Relaxed structures: P4/mmm PdHg(110) on Im-3m Mo(111)

2 cells of PdHg(110) on 2 of Mo(111), with [1-10] along [10-1]; the film is strained by +3.9% and +1.7% in the plane and −3.6% along its normal. The learned potential PET-MAD placed the film on the substrate, for up to three pairs of terminations. DFT then relaxed up to 6 Å on each side of the interface, with the rest of the substrate held and the rest of the film rigid, and the same atoms of each slab alone.

The interface (12 Hg, 26 Mo and 12 Pd atoms), relaxed in r2SCAN+rVV10:
50
Lattice="4.4531 0 0 0 7.713 0 0 0 36" pbc="T T F"
Mo 2.232 3.851 6.557
Mo 0.005 7.707 6.557
Mo 2.231 1.283 7.276
Mo 0.004 5.139 7.276
Mo 0.003 2.567 8.001
Mo 2.23 6.424 8.001
Mo 2.229 3.853 8.995
Mo 0.003 7.71 8.995
Mo 2.229 1.284 9.891
Mo 0.002 5.141 9.891
Mo 0.001 2.57 10.783
Mo 2.228 6.426 10.783
Mo 0 0 11.738
Mo 2.227 3.857 11.738
Mo 2.231 1.269 12.626
Mo 4.45 5.125 12.626
Mo 4.447 2.549 13.537
Mo 2.234 6.405 13.537
Mo 2.21 3.829 14.481
Mo 0.018 7.685 14.481
Mo 2.226 1.249 15.309
Mo 0.001 5.106 15.309
Mo 4.418 2.524 16.225
Mo 2.263 6.38 16.225
Mo 2.134 3.762 17.039
Mo 0.095 7.618 17.039
Pd 2.425 1.136 18.038
Pd 4.257 4.992 18.038
Hg 0.295 2.433 19.079
Hg 1.935 6.289 19.079
Hg 2.715 3.67 20.429
Hg 3.968 7.526 20.429
Pd 1.726 1.169 21.022
Pd 0.505 5.025 21.022
Hg 1.011 2.996 22.892
Hg 1.221 6.853 22.892
Pd 3.502 0.996 23.066
Pd 3.181 4.852 23.066
Pd 1.114 1.013 25.041
Hg 3.342 2.942 25.049
Pd 1.114 4.87 25.041
Hg 3.342 6.798 25.049
Pd 3.351 1.016 27.117
Hg 1.121 2.942 27.081
Pd 3.351 4.873 27.117
Hg 1.121 6.798 27.081
Pd 1.124 1.013 29.019
Pd 1.124 4.87 29.019
Hg 3.349 2.941 29.341
Hg 3.349 6.797 29.341

The strained slab of P4/mmm PdHg(110) alone (12 Hg and 12 Pd atoms), relaxed in r2SCAN+rVV10:
24
Lattice="4.4531 0 0 0 7.713 0 0 0 24" pbc="T T F"
Hg 1.141 2.681 6.757
Hg 1.141 6.537 6.756
Pd 3.368 0.752 7.082
Pd 3.365 4.61 7.082
Pd 1.141 0.753 8.922
Pd 1.139 4.609 8.922
Hg 3.368 2.681 8.981
Hg 3.368 6.537 8.982
Pd 3.368 0.753 10.976
Hg 1.141 2.681 10.976
Pd 3.367 4.609 10.976
Hg 1.141 6.537 10.976
Pd 1.139 0.752 13.027
Hg 3.368 2.681 13.036
Pd 1.139 4.609 13.027
Hg 3.368 6.537 13.036
Pd 3.377 0.755 15.104
Hg 1.146 2.681 15.067
Pd 3.377 4.612 15.104
Hg 1.146 6.537 15.067
Pd 1.149 0.752 17.006
Pd 1.149 4.609 17.006
Hg 3.374 2.68 17.328
Hg 3.374 6.536 17.328
